Relaxed structures from a DFT study of interstitial Cr at the 30° Shockley partial in Si (Fd-3m)

They can include metastable forms and reference structures, such as a clean host or a free molecule. Learned potentials proposed many of the starting structures, and made any amorphous part.

The defect in the perfect supercell (CrSi576, charge -1, net moment 3 μB), relaxed in r2SCAN:
577
Lattice="20.0042 -18.8602 0 20.0042 18.8602 0 0 0 15.3993" pbc="T T T"
Si 20.003 -16.503 0
Si 22.226 -15.717 0
Si 15.556 -13.359 0.001
Si 22.226 -13.359 -0.001
Si 17.779 -12.574 0
Si 24.449 -12.573 -0.001
Si 11.112 -10.215 0.001
Si 17.78 -10.216 -0.001
Si 24.448 -10.215 -0.001
Si 13.335 -9.43 0
Si 20.002 -9.431 -0.001
Si 26.671 -9.429 0
Si 13.335 -7.073 -0.001
Si 20.002 -7.074 -0.001
Si 26.67 -7.072 0
Si 8.891 -6.286 0
Si 15.557 -6.287 -0.001
Si 22.224 -6.288 -0.001
Si 28.893 -6.288 0.001
Si 8.891 -3.929 0
Si 15.557 -3.93 -0.001
Si 22.224 -3.931 -0.001
Si 28.873 -3.932 0.002
Si 35.57 -3.937 0.001
Si 4.45 -3.143 0.002
Si 11.113 -3.143 -0.001
Si 17.78 -3.145 -0.001
Si 24.445 -3.144 0
Si 4.447 -0.786 0.001
Si 11.113 -0.786 0
Si 17.781 -0.788 -0.001
Si 24.447 -0.787 0
Si 31.112 -0.766 0.005
Si 37.785 -0.787 0.002
Si -0.001 -0.001 0.001
Si 6.669 0.001 0
Si 13.336 -0.001 -0.001
Si 20.003 -0.002 -0.001
Si 26.669 0 0
Si 33.34 0.001 0.004
Si 6.668 2.359 0
Si 13.337 2.357 0
Si 20.004 2.356 0
Si 26.67 2.358 0.001
Si 33.337 2.359 0.002
Si 8.891 3.145 -0.001
Si 15.561 3.139 0.001
Si 22.226 3.142 0.001
Si 28.892 3.146 0.002
Si 35.56 3.144 0.002
Si 8.891 5.503 0
Si 15.563 5.495 0.004
Si 22.227 5.5 0.001
Si 28.893 5.503 0.001
Si 11.114 6.288 0
Si 17.784 6.284 0.001
Si 24.449 6.287 0.001
Si 31.116 6.288 0.001
Si 11.115 8.646 0
Si 17.787 8.642 0.002
Si 24.451 8.644 0.001
Si 13.338 9.429 0.002
Si 20.008 9.428 0.003
Si 26.672 9.431 0.001
Si 13.347 11.788 0
Si 20.01 11.785 0.003
Si 26.673 11.788 0.001
Si 15.566 12.57 0.006
Si 22.231 12.572 0.003
Si 22.234 14.93 0.005
Si 17.785 15.716 0.005
Si 31.083 -3.12 0.058
Si 18.891 -15.718 1.925
Si 18.891 -13.36 1.924
Si 25.56 -13.358 1.924
Si 14.445 -12.573 1.926
Si 21.114 -12.574 1.924
Si 14.445 -10.216 1.925
Si 21.113 -10.216 1.924
Si 27.784 -10.215 1.924
Si 10.001 -9.429 1.925
Si 16.668 -9.431 1.924
Si 23.336 -9.43 1.924
Si 10.002 -7.072 1.925
Si 16.668 -7.073 1.924
Si 23.335 -7.073 1.924
Si 30.007 -7.073 1.924
Si 12.224 -6.287 1.924
Si 18.89 -6.288 1.923
Si 25.558 -6.288 1.925
Si 32.231 -6.291 1.924
Si 5.56 -3.929 1.926
Si 12.224 -3.929 1.924
Si 18.89 -3.931 1.924
Si 25.553 -3.93 1.927
Si 32.238 -3.935 1.939
Si 7.782 -3.143 1.925
Si 14.446 -3.144 1.924
Si 21.111 -3.145 1.923
Si 27.773 -3.142 1.931
Si 34.458 -3.144 1.926
Si 1.112 -0.787 1.926
Si 7.78 -0.785 1.925
Si 14.447 -0.787 1.924
Si 21.114 -0.788 1.924
Si 27.779 -0.785 1.926
Si 34.453 -0.787 1.927
Si 3.334 0 1.925
Si 10.002 0.001 1.924
Si 16.67 -0.003 1.924
Si 23.336 -0.001 1.924
Si 30 0.007 1.933
Si 36.675 -0.001 1.927
Si 3.333 2.358 1.924
Si 10.002 2.359 1.924
Si 16.672 2.354 1.926
Si 23.337 2.356 1.925
Si 30.003 2.364 1.928
Si 36.673 2.357 1.926
Si 5.556 3.144 1.924
Si 12.225 3.144 1.924
Si 18.894 3.141 1.925
Si 25.559 3.144 1.926
Si 32.227 3.144 1.927
Si 12.226 5.501 1.925
Si 18.895 5.498 1.926
Si 25.56 5.501 1.926
Si 32.227 5.502 1.926
Si 7.779 6.288 1.924
Si 14.45 6.285 1.926
Si 21.117 6.285 1.926
Si 27.782 6.289 1.926
Si 14.452 8.642 1.926
Si 21.119 8.643 1.927
Si 27.783 8.646 1.925
Si 10.003 9.43 1.925
Si 16.674 9.427 1.927
Si 23.34 9.43 1.927
Si 16.677 11.784 1.928
Si 23.342 11.787 1.927
Si 18.898 12.571 1.927
Si 25.563 12.574 1.926
Si 18.898 14.929 1.927
Si 21.119 15.716 1.927
Si 20.003 -16.504 3.85
Si 22.226 -15.717 3.85
Si 15.557 -13.36 3.85
Si 22.226 -13.359 3.849
Si 17.779 -12.574 3.85
Si 24.448 -12.573 3.849
Si 11.112 -10.215 3.85
Si 17.779 -10.217 3.849
Si 24.448 -10.216 3.849
Si 13.334 -9.43 3.85
Si 20.001 -9.431 3.849
Si 26.671 -9.43 3.849
Si 13.334 -7.072 3.849
Si 20 -7.074 3.848
Si 26.671 -7.073 3.849
Si 8.892 -6.286 3.85
Si 15.557 -6.288 3.849
Si 22.222 -6.288 3.849
Si 28.895 -6.288 3.85
Si 8.893 -3.928 3.85
Si 15.557 -3.93 3.849
Si 22.22 -3.931 3.849
Si 28.892 -3.931 3.85
Si 11.114 -3.143 3.849
Si 17.779 -3.146 3.849
Si 24.441 -3.144 3.849
Si 4.446 -0.786 3.85
Si 11.114 -0.785 3.849
Si 17.781 -0.789 3.849
Si 24.445 -0.786 3.85
Si 6.668 0.001 3.85
Si 13.336 0 3.849
Si 20.003 -0.002 3.849
Si 6.668 2.358 3.849
Si 13.337 2.358 3.849
Si 20.005 2.355 3.85
Si 8.891 3.144 3.849
Si 15.56 3.141 3.849
Si 8.891 5.502 3.849
Si 15.561 5.498 3.85
Si 11.114 6.287 3.85
Si 11.115 8.644 3.85
Si 35.569 -3.932 3.852
Si 4.448 -3.144 3.851
Si 31.114 -3.142 3.851
Si 31.117 -0.784 3.851
Si 37.787 -0.788 3.851
Si 0 -0.001 3.851
Si 26.668 0.001 3.85
Si 33.341 -0.001 3.852
Si 26.67 2.359 3.851
Si 33.339 2.357 3.851
Si 22.227 3.142 3.85
Si 28.891 3.149 3.851
Si 35.562 3.143 3.851
Si 22.228 5.499 3.851
Si 28.893 5.505 3.85
Si 17.784 6.284 3.85
Si 24.45 6.286 3.851
Si 31.116 6.288 3.851
Si 17.785 8.641 3.851
Si 24.451 8.644 3.85
Si 13.339 9.427 3.85
Si 20.007 9.428 3.851
Si 26.673 9.431 3.851
Si 13.34 11.784 3.851
Si 20.009 11.786 3.851
Si 26.674 11.788 3.85
Si 15.562 12.571 3.851
Si 22.23 12.572 3.851
Si 22.231 14.93 3.851
Si 17.786 15.714 3.852
Si 18.891 -15.718 5.775
Si 18.891 -13.36 5.774
Si 25.56 -13.359 5.774
Si 14.446 -12.573 5.775
Si 21.114 -12.574 5.774
Si 14.446 -10.216 5.774
Si 21.113 -10.216 5.773
Si 27.783 -10.215 5.774
Si 10.002 -9.429 5.775
Si 16.668 -9.431 5.774
Si 23.335 -9.43 5.773
Si 10.002 -7.072 5.775
Si 16.668 -7.073 5.774
Si 23.334 -7.073 5.773
Si 30.006 -7.073 5.775
Si 12.224 -6.287 5.775
Si 18.89 -6.288 5.774
Si 25.557 -6.287 5.773
Si 32.23 -6.292 5.777
Si 5.561 -3.929 5.774
Si 12.225 -3.929 5.774
Si 18.889 -3.931 5.774
Si 25.552 -3.93 5.772
Si 32.237 -3.936 5.763
Si 7.782 -3.143 5.774
Si 14.446 -3.144 5.774
Si 21.111 -3.145 5.774
Si 27.772 -3.142 5.769
Si 34.456 -3.145 5.778
Si 1.112 -0.788 5.775
Si 7.78 -0.785 5.774
Si 14.447 -0.787 5.774
Si 21.113 -0.788 5.774
Si 27.779 -0.784 5.775
Si 34.453 -0.787 5.777
Si 3.334 0 5.775
Si 10.002 0.001 5.774
Si 16.67 -0.003 5.774
Si 23.336 -0.001 5.775
Si 30 0.008 5.77
Si 36.675 -0.001 5.775
Si 3.333 2.357 5.774
Si 10.002 2.358 5.774
Si 16.672 2.354 5.773
Si 23.337 2.356 5.776
Si 30.003 2.364 5.774
Si 36.673 2.356 5.775
Si 5.556 3.144 5.774
Si 12.225 3.144 5.774
Si 18.894 3.14 5.774
Si 25.559 3.144 5.776
Si 32.227 3.144 5.775
Si 12.226 5.501 5.774
Si 18.895 5.497 5.774
Si 25.561 5.501 5.775
Si 32.227 5.502 5.775
Si 7.779 6.288 5.774
Si 14.45 6.284 5.774
Si 21.117 6.285 5.775
Si 27.782 6.289 5.776
Si 14.452 8.641 5.774
Si 21.119 8.642 5.775
Si 27.784 8.646 5.775
Si 10.002 9.43 5.774
Si 16.674 9.426 5.775
Si 23.34 9.429 5.775
Si 16.675 11.783 5.774
Si 23.342 11.787 5.775
Si 18.897 12.571 5.775
Si 25.563 12.573 5.775
Si 18.897 14.928 5.776
Si 21.119 15.715 5.775
Si 31.082 -3.119 7.643
Si 20.003 -16.504 7.699
Si 22.226 -15.717 7.699
Si 15.557 -13.36 7.699
Si 22.226 -13.36 7.699
Si 17.78 -12.574 7.699
Si 24.448 -12.573 7.699
Si 11.113 -10.216 7.7
Si 17.78 -10.217 7.699
Si 24.448 -10.215 7.698
Si 13.335 -9.43 7.7
Si 20.002 -9.431 7.698
Si 26.67 -9.429 7.698
Si 13.335 -7.073 7.699
Si 20.002 -7.074 7.698
Si 26.668 -7.071 7.698
Si 8.891 -6.287 7.7
Si 15.557 -6.288 7.699
Si 22.223 -6.288 7.698
Si 28.891 -6.288 7.698
Si 8.892 -3.929 7.699
Si 15.557 -3.93 7.699
Si 22.222 -3.93 7.698
Si 28.873 -3.932 7.696
Si 35.566 -3.939 7.703
Si 4.45 -3.144 7.699
Si 11.114 -3.143 7.699
Si 17.779 -3.145 7.699
Si 24.444 -3.144 7.699
Si 4.447 -0.786 7.699
Si 11.114 -0.786 7.699
Si 17.78 -0.788 7.699
Si 24.447 -0.787 7.7
Si 31.112 -0.766 7.698
Si 37.785 -0.788 7.7
Si -0.001 -0.002 7.7
Si 6.669 0.001 7.699
Si 13.336 -0.001 7.699
Si 20.003 -0.002 7.7
Si 26.669 0 7.701
Si 33.34 0 7.7
Si 6.668 2.358 7.699
Si 13.337 2.357 7.699
Si 20.004 2.356 7.7
Si 26.671 2.358 7.701
Si 33.338 2.358 7.701
Si 8.891 3.144 7.699
Si 15.56 3.139 7.698
Si 22.226 3.142 7.7
Si 28.892 3.145 7.701
Si 35.561 3.143 7.7
Si 8.891 5.502 7.699
Si 15.563 5.495 7.696
Si 22.227 5.5 7.7
Si 28.894 5.502 7.7
Si 11.114 6.288 7.699
Si 17.784 6.283 7.699
Si 24.45 6.287 7.7
Si 31.116 6.287 7.7
Si 11.114 8.646 7.699
Si 17.786 8.64 7.699
Si 24.451 8.644 7.7
Si 13.338 9.427 7.698
Si 20.008 9.427 7.699
Si 26.672 9.431 7.7
Si 13.345 11.785 7.701
Si 20.009 11.785 7.699
Si 26.673 11.788 7.7
Si 15.564 12.568 7.698
Si 22.23 12.572 7.7
Si 22.234 14.929 7.697
Si 17.783 15.715 7.699
Si 32.172 -3.894 9.548
Si 18.89 -15.719 9.624
Si 18.891 -13.361 9.624
Si 25.561 -13.358 9.623
Si 14.446 -12.574 9.625
Si 21.114 -12.574 9.624
Si 14.446 -10.217 9.624
Si 21.114 -10.217 9.623
Si 27.782 -10.213 9.623
Si 10.002 -9.43 9.625
Si 16.669 -9.431 9.624
Si 23.336 -9.43 9.623
Si 30.005 -9.426 9.621
Si 10.002 -7.072 9.625
Si 16.669 -7.074 9.623
Si 23.335 -7.072 9.622
Si 29.999 -7.067 9.627
Si 12.224 -6.287 9.624
Si 18.891 -6.288 9.623
Si 25.557 -6.286 9.623
Si 32.222 -6.296 9.615
Si 5.559 -3.93 9.624
Si 12.225 -3.929 9.624
Si 18.891 -3.931 9.623
Si 25.554 -3.929 9.623
Si 7.781 -3.143 9.624
Si 14.447 -3.144 9.624
Si 21.113 -3.145 9.624
Si 27.775 -3.142 9.626
Si 34.456 -3.14 9.62
Si 1.113 -0.786 9.624
Si 7.78 -0.786 9.624
Si 14.447 -0.786 9.624
Si 21.114 -0.788 9.624
Si 27.78 -0.785 9.626
Si 34.444 -0.785 9.632
Si 3.335 0 9.624
Si 10.002 0 9.624
Si 16.67 -0.002 9.624
Si 23.336 -0.001 9.625
Si 30.001 0.003 9.628
Si 36.67 -0.002 9.623
Si 3.334 2.358 9.624
Si 10.002 2.358 9.624
Si 16.671 2.355 9.624
Si 23.337 2.357 9.625
Si 30.003 2.36 9.626
Si 36.671 2.356 9.625
Si 5.557 3.144 9.624
Si 12.225 3.142 9.624
Si 18.893 3.142 9.625
Si 25.559 3.144 9.626
Si 32.226 3.144 9.625
Si 12.225 5.5 9.623
Si 18.895 5.499 9.625
Si 25.561 5.501 9.625
Si 32.227 5.501 9.625
Si 7.779 6.289 9.623
Si 14.451 6.276 9.621
Si 21.117 6.286 9.625
Si 27.783 6.288 9.625
Si 14.459 8.632 9.611
Si 21.118 8.643 9.625
Si 27.783 8.645 9.625
Si 16.677 9.426 9.624
Si 23.34 9.429 9.625
Si 16.674 11.784 9.62
Si 23.34 11.786 9.625
Si 18.897 12.567 9.625
Si 25.562 12.573 9.625
Si 18.909 14.923 9.612
Si 21.127 15.716 9.622
Si 20.006 -16.499 11.549
Si 22.228 -15.714 11.549
Si 15.557 -13.36 11.55
Si 22.227 -13.357 11.549
Si 17.779 -12.575 11.549
Si 24.45 -12.572 11.549
Si 11.112 -10.216 11.55
Si 17.78 -10.217 11.549
Si 24.449 -10.214 11.548
Si 13.335 -9.43 11.549
Si 20.003 -9.431 11.548
Si 26.672 -9.428 11.549
Si 13.335 -7.073 11.549
Si 20.003 -7.074 11.548
Si 26.667 -7.071 11.548
Si 8.891 -6.287 11.549
Si 15.558 -6.288 11.549
Si 22.225 -6.288 11.548
Si 28.887 -6.286 11.549
Cr 33.341 -4.716 11.548
Si 8.892 -3.929 11.549
Si 15.558 -3.93 11.549
Si 22.223 -3.93 11.548
Si 28.886 -3.932 11.548
Si 4.448 -3.144 11.55
Si 11.114 -3.143 11.549
Si 17.78 -3.145 11.549
Si 24.444 -3.144 11.549
Si 4.446 -0.786 11.549
Si 11.114 -0.786 11.549
Si 17.781 -0.788 11.549
Si 24.447 -0.787 11.549
Si 6.668 0 11.549
Si 13.336 0 11.549
Si 20.003 -0.002 11.549
Si 6.667 2.357 11.549
Si 13.337 2.357 11.549
Si 20.004 2.356 11.549
Si 8.889 3.142 11.549
Si 15.56 3.141 11.549
Si 8.888 5.499 11.549
Si 15.563 5.498 11.549
Si 11.111 6.279 11.549
Si 11.097 8.636 11.549
Si 13.344 11.686 11.548
Si 26.673 11.788 11.55
Si 35.665 -3.903 11.555
Si 31.097 -3.131 11.551
Si 31.116 -0.779 11.552
Si 37.789 -0.767 11.551
Si 0.007 0.006 11.55
Si 26.668 0.001 11.55
Si 33.336 0.005 11.552
Si 26.67 2.358 11.55
Si 33.336 2.36 11.551
Si 22.226 3.143 11.55
Si 28.892 3.146 11.551
Si 35.56 3.142 11.55
Si 22.227 5.5 11.55
Si 28.893 5.503 11.55
Si 17.784 6.285 11.55
Si 24.45 6.286 11.55
Si 31.116 6.287 11.55
Si 17.786 8.642 11.55
Si 24.45 8.644 11.55
Si 13.338 9.357 11.551
Si 20.008 9.428 11.551
Si 26.672 9.43 11.55
Si 20.007 11.785 11.551
Si 15.578 12.56 11.552
Si 22.229 12.572 11.55
Si 22.231 14.929 11.55
Si 17.852 15.74 11.551
Si 18.89 -15.718 13.475
Si 18.891 -13.36 13.474
Si 25.561 -13.358 13.474
Si 14.445 -12.574 13.475
Si 21.114 -12.574 13.474
Si 14.446 -10.216 13.474
Si 21.114 -10.216 13.473
Si 27.783 -10.213 13.474
Si 10.001 -9.43 13.475
Si 16.669 -9.431 13.473
Si 23.337 -9.43 13.473
Si 30.006 -9.426 13.477
Si 10.002 -7.072 13.474
Si 16.669 -7.073 13.473
Si 23.336 -7.073 13.474
Si 30.002 -7.066 13.469
Si 12.224 -6.287 13.474
Si 18.891 -6.288 13.473
Si 25.558 -6.286 13.474
Si 32.225 -6.294 13.484
Si 5.559 -3.929 13.475
Si 12.225 -3.929 13.474
Si 18.891 -3.931 13.473
Si 25.555 -3.929 13.473
Si 7.78 -3.143 13.474
Si 14.447 -3.144 13.473
Si 21.113 -3.145 13.474
Si 27.777 -3.142 13.472
Si 34.458 -3.138 13.486
Si 1.113 -0.786 13.476
Si 7.78 -0.785 13.474
Si 14.447 -0.787 13.474
Si 21.114 -0.788 13.474
Si 27.78 -0.785 13.474
Si 34.444 -0.784 13.473
Si 3.336 0.001 13.475
Si 10.002 0 13.474
Si 16.67 -0.002 13.474
Si 23.336 -0.001 13.475
Si 30 0.004 13.475
Si 36.67 -0.002 13.479
Si 3.334 2.358 13.474
Si 10.002 2.358 13.474
Si 16.671 2.355 13.474
Si 23.337 2.357 13.475
Si 30.003 2.361 13.476
Si 36.671 2.356 13.476
Si 5.557 3.145 13.474
Si 12.225 3.143 13.474
Si 18.893 3.142 13.475
Si 25.559 3.144 13.475
Si 32.226 3.145 13.477
Si 12.226 5.5 13.475
Si 18.895 5.499 13.475
Si 25.56 5.501 13.475
Si 32.226 5.502 13.476
Si 7.78 6.289 13.474
Si 14.452 6.276 13.478
Si 21.117 6.286 13.475
Si 27.782 6.288 13.476
Si 14.461 8.633 13.489
Si 21.118 8.643 13.476
Si 27.783 8.645 13.475
Si 16.678 9.428 13.476
Si 23.34 9.429 13.476
Si 16.676 11.786 13.482
Si 23.34 11.787 13.476
Si 18.899 12.569 13.477
Si 25.562 12.573 13.475
Si 18.91 14.925 13.49
Si 21.128 15.717 13.479
Si 32.178 -3.89 13.552
